Relaxed structures from a DFT study of W on S's site in free-standing monolayer WS2 (2H) under 2% biaxial tension

They can include metastable forms and reference structures, such as a clean host or a free molecule. Learned potentials proposed many of the starting structures, and made any amorphous part.

A slab (S71W37, charge +2), relaxed in r2SCAN+rVV10:
108
Lattice="19.4003 0 0 -9.7001 16.8011 0 0 0 19" pbc="T T F"
S -0.006 1.863 7.86
S 3.276 1.824 7.985
S 16.111 1.824 7.983
S 6.478 1.863 8.035
S 9.694 1.864 8.044
S 12.909 1.864 8.035
S -1.614 4.725 7.984
S 1.602 4.724 7.985
S 4.848 4.665 8.028
S 8.08 4.665 8.041
S 11.307 4.665 8.041
S 14.54 4.665 8.028
S -3.249 7.478 8.035
S -0.006 7.517 8.023
S 3.237 7.478 8.035
S 6.464 7.465 8.04
S 9.694 7.463 8.042
S 12.924 7.465 8.041
S -4.858 10.262 8.044
S -1.626 10.275 8.043
S 1.613 10.275 8.042
S 4.845 10.262 8.043
S 8.077 10.259 8.04
S 11.31 10.259 8.04
S -6.465 13.048 8.035
S 6.452 13.047 8.035
S -3.23 13.055 8.043
S -0.006 13.063 8.046
S 3.218 13.055 8.042
S 9.694 13.058 8.027
S -8.031 15.84 7.984
S -4.809 15.837 8.024
S 4.796 15.836 8.023
S 8.018 15.84 7.983
S -1.611 15.86 8.043
S 1.598 15.86 8.043
W 19.394 0.007 9.467
W 1.598 2.789 9.47
W 17.788 2.79 9.467
W -0.006 5.637 9.535
W -6.437 16.777 9.534
W 6.425 16.776 9.534
W 4.844 2.791 9.56
W 8.08 2.799 9.586
W 11.308 2.799 9.586
W 14.543 2.791 9.56
W 3.223 5.599 9.56
W 6.459 5.596 9.58
W 9.694 5.598 9.586
W 12.928 5.596 9.58
W 16.164 5.599 9.56
W -1.629 8.407 9.58
W 1.616 8.408 9.58
W 4.848 8.397 9.585
W 8.079 8.395 9.586
W 11.308 8.395 9.586
W 14.54 8.397 9.586
W -3.242 11.195 9.59
W -0.006 11.199 9.59
W 3.229 11.195 9.589
W 6.462 11.192 9.585
W 9.694 11.198 9.579
W 12.926 11.192 9.585
W -4.849 13.986 9.58
W -1.621 13.995 9.59
W 1.608 13.995 9.59
W 4.837 13.986 9.58
W 8.073 13.999 9.559
W 11.315 13.999 9.56
W -3.227 16.796 9.58
W -0.006 16.799 9.59
W 3.214 16.796 9.58
S 3.193 1.842 11.073
S 16.196 1.841 11.072
W -0.009 1.86 11.14
S 6.453 1.866 11.119
S 9.694 1.867 11.132
S 12.934 1.866 11.119
S -1.587 4.643 11.072
S 1.575 4.644 11.073
S 4.834 4.657 11.11
S 8.074 4.666 11.128
S 11.313 4.666 11.128
S 14.554 4.657 11.109
S -3.239 7.455 11.119
S -0.006 7.474 11.11
S 3.226 7.455 11.119
S 6.462 7.459 11.128
S 9.694 7.463 11.131
S 12.926 7.459 11.128
S -4.86 10.261 11.132
S -1.625 10.264 11.132
S 1.612 10.264 11.132
S 4.848 10.261 11.132
S 8.081 10.264 11.127
S 11.306 10.264 11.127
S -6.48 13.068 11.118
S -3.24 13.061 11.132
S -0.006 13.063 11.135
S 3.227 13.061 11.132
S 6.467 13.068 11.118
S 9.694 13.075 11.109
S -8.089 15.904 11.072
S -4.847 15.858 11.11
S -1.621 15.865 11.132
S 1.608 15.865 11.132
S 4.835 15.858 11.11
S 8.076 15.904 11.072

A slab (S71W37, charge +2), relaxed in r2SCAN+rVV10:
108
Lattice="19.4003 0 0 -9.7001 16.8011 0 0 0 19" pbc="T T F"
S 0.001 1.867 7.86
S 3.285 1.827 7.983
S 16.12 1.828 7.984
S 6.486 1.868 8.035
S 9.702 1.868 8.044
S 12.917 1.868 8.036
S -1.607 4.728 7.985
S 1.609 4.73 7.983
S 4.856 4.67 8.028
S 8.088 4.669 8.041
S 11.315 4.669 8.041
S 14.548 4.669 8.028
S -3.242 7.482 8.036
S 0.001 7.522 8.023
S 3.244 7.482 8.035
S 6.472 7.469 8.041
S 9.702 7.467 8.042
S 12.931 7.469 8.041
S -4.85 10.267 8.044
S -1.618 10.28 8.043
S 1.62 10.28 8.043
S 4.853 10.267 8.044
S 8.085 10.263 8.041
S 11.318 10.263 8.041
S -6.458 13.052 8.036
S -3.223 13.059 8.043
S 0.001 13.068 8.047
S 3.225 13.059 8.043
S 6.46 13.052 8.035
S 9.701 13.063 8.028
S -8.024 15.844 7.984
S -4.802 15.84 8.024
S 4.804 15.841 8.023
S 8.027 15.845 7.984
S -1.604 15.864 8.043
S 1.606 15.864 8.043
W 0.001 0.013 9.468
W -1.604 2.793 9.469
W 1.609 2.795 9.466
W 0.001 5.642 9.534
W -6.43 16.78 9.534
W 6.432 16.78 9.534
W 6.48 -0.001 9.58
W 9.701 0.002 9.59
W 12.922 -0.001 9.58
W 4.852 2.796 9.56
W 8.088 2.804 9.586
W 11.315 2.803 9.586
W 14.551 2.795 9.56
W -3.228 5.603 9.561
W 3.231 5.603 9.56
W 6.467 5.6 9.58
W 9.701 5.603 9.586
W 12.936 5.6 9.58
W -1.621 8.412 9.58
W 1.623 8.412 9.58
W 4.856 8.402 9.586
W 8.087 8.399 9.586
W 11.316 8.399 9.587
W 14.547 8.401 9.586
W -3.234 11.199 9.59
W 0.001 11.204 9.59
W 3.237 11.2 9.59
W 6.469 11.197 9.586
W 9.701 11.202 9.58
W 12.933 11.197 9.586
W -8.078 14.003 9.56
W -4.842 13.991 9.58
W -1.613 14 9.59
W 1.615 13.999 9.59
W 4.844 13.991 9.58
W 8.08 14.003 9.56
S 3.199 1.846 11.072
S 16.203 1.846 11.072
W 0.006 1.868 11.14
S 6.46 1.87 11.119
S 9.701 1.871 11.133
S 12.942 1.87 11.119
S -1.579 4.647 11.073
S 1.582 4.647 11.071
S 4.841 4.661 11.109
S 8.082 4.67 11.128
S 11.321 4.67 11.128
S 14.562 4.661 11.11
S -3.231 7.459 11.119
S 0.001 7.478 11.11
S 3.234 7.459 11.119
S 6.469 7.463 11.128
S 9.701 7.467 11.132
S 12.934 7.463 11.129
S -4.853 10.265 11.133
S -1.617 10.269 11.133
S 1.62 10.269 11.132
S 4.855 10.265 11.132
S 8.089 10.268 11.128
S 11.314 10.268 11.128
S -6.472 13.073 11.119
S -3.232 13.065 11.133
S 0.001 13.068 11.135
S 3.235 13.065 11.132
S 6.474 13.072 11.118
S 9.701 13.079 11.11
S -8.082 15.909 11.073
S -4.84 15.863 11.11
S -1.613 15.869 11.132
S 1.616 15.869 11.132
S 4.842 15.862 11.11
S 8.084 15.908 11.071

A slab (S71W37, charge +2, net moment 2 μB), relaxed in r2SCAN+rVV10:
108
Lattice="19.4003 0 0 -9.7001 16.8011 0 0 0 19" pbc="T T F"
S -0.003 1.865 7.793
S 16.096 1.833 7.876
S -1.601 4.757 7.866
S -7.997 15.836 7.867
S 8.019 15.822 7.876
S 3.212 1.879 7.961
S 6.457 1.876 7.996
S 9.695 1.874 8.001
S 12.924 1.881 7.982
S 1.617 4.641 7.961
S 4.844 4.663 7.997
S 8.076 4.666 8.007
S 11.307 4.666 7.996
S 14.537 4.665 7.958
S -3.241 7.482 7.964
S 0.014 7.495 7.963
S 3.237 7.453 7.997
S 6.463 7.46 8.007
S 9.692 7.462 8.001
S 12.926 7.465 7.986
S -4.852 10.266 7.981
S -1.613 10.275 7.98
S 1.626 10.271 7.991
S 4.854 10.258 8.002
S 8.079 10.259 7.997
S 11.311 10.261 7.986
S -6.457 13.053 7.964
S -3.224 13.066 7.98
S 0.006 13.07 7.989
S 3.233 13.058 7.989
S 6.475 13.052 7.983
S 9.692 13.057 7.958
S 4.807 15.842 7.95
S -4.818 15.865 7.962
S -1.608 15.873 7.991
S 1.609 15.871 7.989
W 17.768 2.805 9.304
W 9.697 16.784 9.304
W 6.448 16.79 9.445
W 3.243 0.008 9.47
W 6.468 0.002 9.525
W 9.701 0.004 9.536
W 12.934 0.005 9.517
W 1.513 2.74 9.487
W 4.82 2.797 9.527
W 8.074 2.8 9.544
W 11.318 2.803 9.538
W 14.573 2.803 9.496
W -3.228 5.592 9.474
W 0.012 5.603 9.47
W 3.216 5.574 9.528
W 6.457 5.594 9.546
W 9.696 5.599 9.544
W 12.936 5.596 9.524
W -1.615 8.4 9.508
W 1.62 8.399 9.525
W 4.846 8.392 9.544
W 8.081 8.397 9.544
W 11.314 8.398 9.533
W 14.549 8.398 9.52
W -3.233 11.2 9.521
W 0.003 11.201 9.527
W 3.238 11.198 9.536
W 6.471 11.2 9.539
W 9.698 11.204 9.525
W 12.932 11.2 9.52
W -8.087 14.009 9.475
W -4.849 14.002 9.508
W -1.614 14.002 9.527
W 1.622 14.003 9.53
W 4.855 13.998 9.517
W 8.098 14.019 9.496
S 3.145 1.847 11.035
S 16.296 1.824 11.023
S -1.575 4.603 10.96
S 1.556 4.598 11.035
S 14.578 4.662 11.04
S -3.224 7.443 11.04
S -0.004 7.45 11.04
S -6.482 13.087 11.04
S 9.711 13.094 11.041
S -8.117 15.936 10.96
S -4.866 15.872 11.04
S 4.862 15.874 11.036
S 8.111 16.001 11.022
S 6.44 1.863 11.071
S 9.7 1.868 11.079
S 12.966 1.873 11.056
S 4.825 4.652 11.075
S 8.077 4.663 11.085
S 11.326 4.668 11.077
S 3.217 7.445 11.071
S 6.461 7.462 11.085
S 9.702 7.468 11.081
S 12.94 7.463 11.065
S -4.85 10.266 11.06
S -1.618 10.26 11.059
S 1.615 10.264 11.07
S 4.851 10.266 11.08
S 8.089 10.274 11.077
S 11.317 10.274 11.066
S -3.239 13.069 11.059
S 0.002 13.068 11.068
S 3.243 13.072 11.069
S 6.489 13.092 11.057
S -1.619 15.867 11.07
S 1.626 15.873 11.069
W -0.508 1.573 11.207

A slab (S71W37, net moment 2 μB), relaxed in r2SCAN+rVV10:
108
Lattice="19.4003 0 0 -9.7001 16.8011 0 0 0 19" pbc="T T F"
S 16.108 1.817 7.843
S 0.019 1.855 7.795
S -1.604 4.743 7.844
S 3.253 1.851 7.889
S 6.468 1.868 7.941
S 9.697 1.868 7.947
S 12.922 1.868 7.93
S 1.63 4.702 7.873
S 4.86 4.666 7.924
S 8.09 4.664 7.946
S 11.321 4.665 7.946
S 14.555 4.664 7.922
S -3.24 7.476 7.93
S 0.007 7.514 7.901
S 3.245 7.479 7.92
S 6.475 7.465 7.938
S 9.707 7.463 7.947
S 12.937 7.464 7.945
S -4.853 10.269 7.946
S -1.623 10.281 7.934
S 1.617 10.281 7.928
S 4.853 10.266 7.932
S 8.089 10.26 7.938
S 11.322 10.262 7.945
S -6.467 13.065 7.94
S -3.236 13.069 7.943
S -0.007 13.072 7.938
S 3.222 13.06 7.928
S 6.463 13.052 7.92
S 9.706 13.058 7.924
S 4.813 15.838 7.902
S 8.061 15.839 7.874
S -8.062 15.858 7.89
S -4.84 15.861 7.931
S -1.619 15.869 7.944
S 1.602 15.866 7.935
W -1.608 2.795 9.293
W 3.229 0.001 9.449
W 19.383 0.023 9.39
W 1.588 2.804 9.388
W 14.568 2.786 9.447
W -3.213 5.592 9.447
W 0.02 5.628 9.413
W 3.236 5.604 9.449
W 8.082 13.997 9.449
W 6.454 16.769 9.414
W 6.462 0.001 9.482
W 9.697 0 9.486
W 4.835 2.8 9.464
W 8.08 2.799 9.489
W 11.321 2.797 9.485
W 6.468 5.598 9.479
W 9.705 5.597 9.489
W 12.946 5.593 9.481
W -4.846 8.398 9.485
W -1.614 8.408 9.465
W 1.623 8.411 9.461
W 4.853 8.401 9.474
W 8.087 8.398 9.484
W 11.322 8.397 9.489
W -6.468 11.203 9.488
W -3.235 11.203 9.485
W -0.001 11.205 9.477
W 3.234 11.2 9.474
W 6.468 11.198 9.474
W 9.702 11.2 9.478
W -8.091 14.012 9.463
W -4.854 14.003 9.482
W -1.62 14.003 9.485
W 1.613 14 9.477
W 4.844 13.99 9.461
W 3.229 16.795 9.465
S 16.266 1.827 10.937
S -1.534 4.602 10.937
S 3.158 1.868 10.981
S 6.445 1.87 11.021
S 9.701 1.866 11.029
S 12.96 1.861 11.008
S 1.588 4.639 10.963
S 14.583 4.647 11
S 4.836 4.664 11.006
S 8.081 4.666 11.028
S 11.33 4.662 11.027
S -3.215 7.447 11.007
S 0.008 7.467 10.988
S 3.229 7.46 11.004
S 6.465 7.465 11.021
S 9.703 7.465 11.03
S 12.944 7.458 11.027
S -4.849 10.266 11.028
S -1.615 10.265 11.019
S 1.618 10.267 11.014
S 4.851 10.267 11.017
S 8.084 10.269 11.021
S 11.316 10.269 11.027
S -6.481 13.083 11.02
S -3.238 13.071 11.027
S -0.001 13.068 11.023
S 3.234 13.066 11.014
S 6.471 13.074 11.004
S 9.695 13.08 11.006
S -8.123 15.929 10.98
S -4.867 15.876 11.013
S -1.622 15.87 11.027
S 1.62 15.867 11.019
S 4.855 15.861 10.989
S 8.095 15.906 10.963
W -0.193 1.987 11.205

A slab (S71W37), relaxed in r2SCAN+rVV10:
108
Lattice="19.4003 0 0 -9.7001 16.8011 0 0 0 19" pbc="T T F"
S 3.406 1.771 7.851
S 16.017 1.787 7.857
S 6.54 1.842 7.971
S 12.872 1.846 7.97
S -0.001 1.939 7.96
S 9.705 1.851 7.987
S -1.638 4.743 7.992
S 1.61 4.714 8.011
S 4.868 4.687 7.998
S 8.093 4.685 8.003
S 11.303 4.687 8.003
S 14.523 4.694 7.998
S 6.473 7.495 8.039
S 9.697 7.503 8.035
S 12.919 7.5 8.036
S -3.227 13.038 8.033
S 0.004 13.029 8.031
S 3.234 13.038 8.035
S -6.486 13.089 8.049
S -4.805 15.817 7.99
S -1.594 15.827 7.997
S 1.606 15.829 7.998
S 4.819 15.825 7.993
S -8.108 15.922 8.044
S 8.113 15.92 8.041
S -3.254 7.477 8.052
S -0.005 7.474 8.055
S 3.244 7.459 8.055
S -1.62 10.248 8.055
S 1.622 10.242 8.058
S -4.865 10.279 8.055
S 4.862 10.272 8.057
S 8.09 10.303 8.058
S 11.306 10.305 8.057
S 6.488 13.087 8.051
S 9.7 13.116 8.065
W 1.847 2.738 9.41
W 17.569 2.792 9.399
W 3.302 0.004 9.513
W 16.118 0.011 9.515
W 4.922 2.772 9.491
W 8.11 2.796 9.53
W 11.298 2.797 9.53
W 14.488 2.778 9.491
W -3.197 16.779 9.529
W 0.005 16.784 9.538
W 3.209 16.786 9.529
W -0.002 0.162 9.584
W -0.026 5.62 9.592
W 3.25 5.571 9.568
W 6.48 5.605 9.553
W 9.698 5.616 9.554
W 12.913 5.611 9.552
W 16.136 5.59 9.568
W -1.623 8.388 9.602
W 1.617 8.379 9.603
W 4.858 8.402 9.594
W 8.086 8.423 9.587
W 11.308 8.425 9.586
W 14.533 8.411 9.592
W -6.475 11.227 9.598
W -3.235 11.192 9.592
W 0.001 11.18 9.592
W 3.237 11.189 9.594
W 6.473 11.224 9.6
W 9.698 11.242 9.604
W -4.836 13.992 9.569
W -1.606 13.98 9.565
W 1.615 13.98 9.566
W 4.842 13.995 9.571
W -8.085 14.062 9.591
W 8.088 14.062 9.591
S 3.344 1.832 11.041
S 16.083 1.851 11.035
W 0.017 2.643 11.026
S 6.508 1.851 11.063
S 9.705 1.856 11.078
S 12.904 1.856 11.064
S -1.627 4.593 11.109
S 1.583 4.571 11.097
S 4.886 4.623 11.075
S 14.506 4.631 11.073
S 8.093 4.66 11.086
S 11.304 4.662 11.086
S -3.256 7.449 11.128
S 3.245 7.431 11.128
S -0.007 7.462 11.149
S 6.477 7.46 11.12
S 9.697 7.472 11.118
S 12.916 7.465 11.119
S -4.861 10.278 11.137
S -1.621 10.258 11.139
S 1.621 10.252 11.138
S 4.858 10.271 11.138
S 8.086 10.29 11.14
S 11.31 10.292 11.139
S -6.468 13.11 11.129
S -3.223 13.066 11.119
S 0.004 13.057 11.118
S 3.23 13.066 11.12
S 6.47 13.109 11.13
S 9.701 13.133 11.138
S -4.814 15.867 11.081
S -1.601 15.858 11.089
S 1.612 15.86 11.089
S 4.827 15.876 11.081
S -8.072 16 11.098
S 8.078 16 11.103

A slab (S71W37, net moment 4 μB), relaxed in r2SCAN+rVV10:
108
Lattice="19.4003 0 0 -9.7001 16.8011 0 0 0 19" pbc="T T F"
S 3.287 1.835 7.75
S 1.614 4.738 7.741
S -0.001 1.864 7.753
S 6.479 1.868 7.822
S 9.704 1.867 7.835
S 12.932 1.868 7.829
S 16.154 1.867 7.785
S -1.628 4.654 7.796
S 4.863 4.671 7.805
S 8.092 4.667 7.832
S 11.32 4.667 7.838
S 14.55 4.667 7.831
S -3.238 7.463 7.831
S -0.009 7.487 7.811
S 3.241 7.481 7.815
S 6.473 7.471 7.829
S 9.705 7.467 7.839
S 12.935 7.465 7.841
S -4.852 10.264 7.84
S -1.622 10.27 7.833
S 1.614 10.273 7.826
S 4.851 10.27 7.829
S 8.085 10.266 7.834
S 11.318 10.265 7.839
S -6.47 13.063 7.83
S -3.235 13.063 7.834
S -0.003 13.067 7.832
S 3.228 13.065 7.826
S 6.464 13.061 7.823
S 9.701 13.062 7.825
S 8.063 15.849 7.776
S -8.094 15.859 7.794
S -4.839 15.852 7.815
S -1.615 15.865 7.831
S 1.612 15.867 7.829
S 4.837 15.861 7.815
W 1.654 2.834 9.222
W 16.177 0 9.335
W 19.358 0.018 9.304
W 4.849 2.804 9.344
W 17.795 2.753 9.313
W 0.002 5.599 9.327
W 3.236 5.601 9.337
W -6.471 16.799 9.33
W 6.464 0 9.365
W 9.699 -0.001 9.375
W 12.932 -0.001 9.367
W 8.084 2.799 9.373
W 11.321 2.799 9.377
W 14.562 2.794 9.363
W -3.226 5.59 9.364
W 6.468 5.601 9.364
W 9.703 5.599 9.379
W 12.937 5.596 9.379
W -4.847 8.396 9.381
W -1.62 8.399 9.369
W 1.616 8.401 9.359
W 4.851 8.402 9.368
W 8.085 8.401 9.376
W 11.319 8.4 9.383
W -6.468 11.203 9.381
W -3.235 11.2 9.379
W -0.002 11.2 9.373
W 3.232 11.201 9.37
W 6.467 11.202 9.372
W 9.698 11.201 9.375
W -4.854 13.999 9.37
W -1.619 14 9.375
W 1.615 14 9.372
W 4.848 13.998 9.363
W 8.082 14.007 9.356
W 11.311 14.006 9.361
S 16.219 1.849 10.885
S 3.158 1.866 10.857
S 6.45 1.87 10.902
S 9.7 1.865 10.917
S 12.947 1.862 10.911
S -1.576 4.601 10.871
S 1.586 4.619 10.854
S 4.84 4.664 10.89
S 8.079 4.666 10.914
S 11.32 4.663 10.921
S 14.565 4.657 10.912
S -3.224 7.452 10.915
S 0.002 7.451 10.892
S 3.228 7.454 10.897
S 6.463 7.464 10.911
S 9.699 7.466 10.922
S 12.937 7.463 10.923
S -4.85 10.266 10.922
S -1.616 10.263 10.916
S 1.616 10.261 10.91
S 4.848 10.267 10.912
S 8.081 10.27 10.917
S 11.315 10.271 10.921
S -6.477 13.081 10.915
S -3.238 13.07 10.917
S 0 13.067 10.915
S 3.234 13.068 10.911
S 6.469 13.077 10.906
S 9.697 13.079 10.907
S -8.128 15.93 10.872
S -4.866 15.876 10.896
S -1.623 15.87 10.914
S 1.619 15.867 10.913
S 4.863 15.873 10.894
S 8.092 15.908 10.884
W 0.308 1.952 11.259

A slab (S71W37, charge +1, net moment 1 μB), relaxed in r2SCAN+rVV10:
108
Lattice="19.4003 0 0 -9.7001 16.8011 0 0 0 19" pbc="T T F"
S 0 1.867 7.797
S 16.095 1.834 7.883
S -1.599 4.762 7.874
S -7.991 15.834 7.874
S 8.019 15.821 7.883
S 3.215 1.88 7.968
S 6.459 1.876 8.003
S 9.694 1.874 8.009
S 12.922 1.882 7.991
S 1.62 4.644 7.968
S 4.846 4.664 8.003
S 8.076 4.667 8.013
S 11.307 4.668 8.004
S 14.537 4.667 7.966
S -3.239 7.485 7.972
S 0.016 7.499 7.97
S 3.238 7.455 8.003
S 6.464 7.46 8.013
S 9.693 7.462 8.008
S 12.927 7.467 7.994
S -4.849 10.267 7.989
S -1.611 10.278 7.988
S 1.626 10.272 7.998
S 4.854 10.257 8.009
S 8.08 10.258 8.004
S 11.314 10.261 7.994
S 6.475 13.049 7.991
S -6.453 13.052 7.972
S -3.221 13.066 7.988
S 0.006 13.07 7.997
S 3.232 13.057 7.997
S 9.694 13.055 7.966
S 4.805 15.841 7.959
S -4.814 15.865 7.97
S -1.608 15.873 7.998
S 1.608 15.871 7.997
W 17.77 2.809 9.309
W 9.701 16.784 9.308
W 3.247 0.009 9.478
W 6.47 0.003 9.535
W 9.7 0.005 9.546
W 12.933 0.005 9.527
W 1.515 2.741 9.495
W 4.822 2.798 9.536
W 11.317 2.804 9.548
W 14.574 2.803 9.504
W -3.227 5.595 9.483
W 0.015 5.606 9.478
W 3.219 5.577 9.536
W 12.937 5.598 9.533
W -4.849 8.4 9.529
W -1.613 8.403 9.518
W 1.621 8.401 9.535
W 11.315 8.399 9.542
W -6.466 11.201 9.529
W -3.231 11.201 9.532
W 0.005 11.202 9.538
W 3.238 11.198 9.546
W 6.471 11.198 9.547
W 9.7 11.204 9.533
W -8.084 14.008 9.483
W -4.846 14.002 9.518
W -1.613 14.003 9.538
W 1.621 14.003 9.54
W 4.855 13.997 9.527
W 8.098 14.019 9.504
W 6.449 16.79 9.452
W 8.074 2.801 9.553
W 6.458 5.595 9.555
W 9.697 5.6 9.553
W 4.847 8.391 9.553
W 8.082 8.397 9.553
S 3.148 1.849 11.046
S 16.297 1.826 11.027
S -1.573 4.606 10.968
S 1.56 4.602 11.046
S 9.712 13.093 11.05
S -8.114 15.936 10.967
S 4.863 15.874 11.044
S 8.114 15.999 11.027
S 6.441 1.864 11.084
S 9.699 1.869 11.092
S 12.965 1.875 11.067
S 4.827 4.653 11.088
S 8.077 4.665 11.097
S 11.326 4.669 11.088
S 14.579 4.664 11.05
S -3.223 7.446 11.052
S 3.219 7.445 11.084
S -0.002 7.453 11.052
S 6.462 7.462 11.097
S 9.703 7.468 11.093
S 12.941 7.465 11.077
S -4.849 10.268 11.073
S -1.616 10.262 11.072
S 1.617 10.264 11.083
S 4.852 10.265 11.092
S 8.09 10.273 11.088
S 11.319 10.274 11.077
S -6.479 13.086 11.052
S -3.237 13.07 11.072
S 0.003 13.069 11.081
S 3.243 13.071 11.081
S 6.49 13.09 11.066
S -4.863 15.872 11.052
S -1.619 15.868 11.083
S 1.625 15.873 11.081
W -0.494 1.58 11.203

A slab (S71W37, charge +1, net moment 3 μB), relaxed in r2SCAN+rVV10:
108
Lattice="19.4003 0 0 -9.7001 16.8011 0 0 0 19" pbc="T T F"
S 3.304 1.813 7.804
S 16.098 1.814 7.804
S 0 1.869 7.795
S 6.49 1.862 7.879
S 9.7 1.864 7.891
S 12.911 1.862 7.879
S -1.622 4.723 7.852
S 1.621 4.724 7.852
S 4.857 4.682 7.884
S 8.088 4.674 7.897
S 11.312 4.674 7.897
S 14.543 4.682 7.883
S -3.248 7.472 7.909
S 0 7.489 7.901
S 3.248 7.471 7.91
S 6.473 7.479 7.911
S 9.7 7.479 7.912
S 12.927 7.479 7.91
S -4.858 10.27 7.918
S -1.62 10.263 7.914
S 1.621 10.262 7.915
S 4.858 10.27 7.918
S 8.087 10.276 7.921
S 11.313 10.276 7.92
S -6.477 13.07 7.913
S -3.233 13.054 7.907
S 0 13.055 7.906
S 3.233 13.054 7.907
S 6.478 13.07 7.913
S 9.7 13.073 7.916
S -4.832 15.84 7.882
S 4.834 15.841 7.882
S -8.105 15.87 7.88
S -1.609 15.854 7.891
S 1.61 15.854 7.891
S 8.106 15.87 7.88
W 1.662 2.792 9.299
W 17.739 2.792 9.3
W 3.243 0.001 9.398
W 16.159 0.002 9.399
W 0 0.07 9.406
W 4.858 2.792 9.402
W 8.088 2.8 9.433
W 11.313 2.8 9.433
W 14.544 2.792 9.402
W -0.001 5.609 9.417
W 3.242 5.595 9.435
W 6.47 5.601 9.44
W 9.7 5.604 9.445
W 12.93 5.602 9.44
W 16.158 5.597 9.435
W -4.849 13.995 9.444
W -1.615 13.995 9.444
W 1.616 13.995 9.444
W 4.85 13.995 9.444
W -3.226 16.795 9.425
W 0 16.796 9.434
W 3.227 16.795 9.425
W -1.622 8.395 9.454
W 1.622 8.394 9.454
W 4.856 8.402 9.459
W 8.086 8.406 9.459
W 11.314 8.406 9.458
W 14.544 8.402 9.458
W -6.471 11.209 9.461
W -3.236 11.197 9.457
W 0 11.194 9.455
W 3.236 11.197 9.457
W 6.471 11.209 9.462
W 9.7 11.211 9.464
W -8.092 14.023 9.45
W 8.093 14.024 9.451
S 3.214 1.853 10.918
S 16.186 1.853 10.919
S 6.461 1.863 10.963
S 9.701 1.864 10.976
S 12.94 1.864 10.963
S -1.573 4.601 10.97
S 1.57 4.601 10.971
S 4.855 4.647 10.966
S 14.545 4.648 10.966
S 8.084 4.662 10.981
S 11.316 4.662 10.981
S -3.238 7.451 10.991
S 0 7.457 10.986
S 3.238 7.451 10.991
S 6.471 7.461 10.996
S 9.7 7.465 10.997
S 12.93 7.461 10.995
S -4.854 10.27 11.002
S -1.618 10.261 10.998
S 1.618 10.26 10.998
S 4.854 10.27 11.002
S 8.085 10.274 11.005
S 11.316 10.274 11.004
S -6.472 13.087 10.994
S -3.232 13.069 10.991
S 0 13.066 10.991
S 3.233 13.069 10.991
S 6.472 13.088 10.994
S 9.7 13.091 10.999
S -8.103 15.946 10.952
S -4.852 15.875 10.964
S -1.617 15.868 10.979
S 1.618 15.868 10.979
S 4.854 15.875 10.964
S 8.104 15.946 10.952
W 0.006 2.529 11.205

A slab (S71W37, net moment 2 μB), relaxed in HSE06:
108
Lattice="19.3326 0 0 -9.6663 16.7425 0 0 0 19" pbc="T T F"
S 16.052 1.814 7.83
S 0.016 1.85 7.782
S -1.601 4.726 7.83
S 3.24 1.846 7.879
S 6.444 1.863 7.929
S 9.664 1.863 7.935
S 12.88 1.864 7.919
S 4.843 4.649 7.913
S 8.061 4.648 7.934
S 11.281 4.649 7.935
S 14.503 4.648 7.912
S 1.625 4.685 7.859
S -3.23 7.448 7.918
S 6.452 7.439 7.926
S 9.673 7.437 7.935
S 12.891 7.438 7.934
S 0.005 7.486 7.888
S 3.233 7.451 7.907
S -4.837 10.233 7.934
S -1.618 10.244 7.92
S 1.611 10.245 7.914
S 4.836 10.23 7.919
S 8.061 10.225 7.926
S 11.282 10.227 7.933
S -6.446 13.021 7.928
S -3.226 13.023 7.93
S -0.008 13.027 7.924
S 3.211 13.015 7.914
S 6.441 13.007 7.907
S 9.672 13.014 7.912
S -8.034 15.804 7.878
S -4.823 15.807 7.917
S -1.614 15.815 7.93
S 1.597 15.812 7.921
S 4.798 15.786 7.888
S 8.034 15.783 7.859
W -1.604 2.787 9.275
W 3.217 0.002 9.431
W 19.313 0.025 9.368
W 1.579 2.795 9.368
W 4.817 2.791 9.448
W 14.519 2.779 9.434
W -3.203 5.571 9.433
W 0.019 5.605 9.394
W 3.223 5.582 9.433
W -1.609 8.377 9.447
W 1.616 8.381 9.442
W 4.828 13.943 9.442
W 8.055 13.95 9.432
W -8.064 13.965 9.447
W 3.219 16.738 9.447
W 6.434 16.714 9.394
W 6.439 0.002 9.464
W 9.663 0.001 9.467
W 8.051 2.79 9.472
W 11.282 2.788 9.469
W 6.444 5.579 9.462
W 9.671 5.578 9.473
W 12.9 5.574 9.466
W -4.829 8.369 9.468
W 4.835 8.371 9.456
W 8.059 8.369 9.467
W 11.282 8.368 9.473
W -6.446 11.165 9.471
W -3.224 11.164 9.467
W -0.001 11.166 9.458
W 3.222 11.162 9.455
W 6.445 11.159 9.456
W 9.668 11.162 9.462
W -4.837 13.955 9.464
W -1.615 13.954 9.466
W 1.607 13.952 9.458
S 16.214 1.821 10.918
S -1.528 4.584 10.917
S 1.579 4.622 10.94
S 8.065 15.853 10.94
S 3.144 1.861 10.958
S 6.422 1.864 10.999
S 9.667 1.859 11.007
S 12.915 1.854 10.987
S 4.818 4.649 10.986
S 11.289 4.646 11.007
S 14.531 4.633 10.981
S 8.052 4.651 11.007
S -3.204 7.422 10.986
S 0.008 7.439 10.965
S 3.217 7.434 10.981
S 6.441 7.44 10.999
S 9.669 7.44 11.009
S 12.898 7.433 11.006
S -4.832 10.232 11.006
S -1.609 10.229 10.995
S 1.612 10.231 10.99
S 4.833 10.232 10.993
S 8.055 10.234 10.999
S 11.276 10.234 11.006
S -6.458 13.039 10.998
S -3.227 13.026 11.003
S 0 13.022 10.998
S 3.223 13.021 10.99
S 6.448 13.03 10.981
S 9.661 13.036 10.985
S -4.85 15.822 10.99
S -1.616 15.815 11.004
S 1.615 15.812 10.996
S 4.84 15.807 10.965
S -8.095 15.877 10.958
W -0.198 1.978 11.218
